Relaxed structures from a DFT study of a free-standing 2.16 nm thick (0001) film of TaN (P-6m2); 15 atomic layers, both faces Ta-terminated

They can include metastable forms, forms that only their symmetry keeps from distorting, and reference structures, such as a clean host or a free molecule. Many lattices were held, and may come from another functional.

A film (7 N and 8 Ta atoms), relaxed in PBEsol:
15
Lattice="2.9372 0 0 1.4686 2.5437 0 0 0 35.2" pbc="T T F"
Ta 0 0 7.56
N 2.937 1.696 9.012
Ta 0 0 10.419
N 2.937 1.696 11.861
Ta 0 0 13.294
N 2.937 1.696 14.73
Ta 0 0 16.164
N 2.937 1.696 17.6
Ta 0 0 19.036
N 2.937 1.696 20.47
Ta 0 0 21.906
N 2.937 1.696 23.339
Ta 0 0 24.781
N 2.937 1.696 26.188
Ta 0 0 27.64

A film (7 N and 8 Ta atoms, spin-polarized), relaxed in r2SCAN:
15
Lattice="2.9372 0 0 1.4686 2.5437 0 0 0 35.2" pbc="T T F"
Ta 0 0 7.485
N 2.937 1.696 8.955
Ta 0 0 10.37
N 2.937 1.696 11.822
Ta 0 0 13.266
N 2.937 1.696 14.712
Ta 0 0 16.155
N 2.937 1.696 17.6
Ta 0 0 19.045
N 2.937 1.696 20.488
Ta 0 0 21.934
N 2.937 1.696 23.378
Ta 0 0 24.83
N 2.937 1.696 26.245
Ta 0 0 27.715
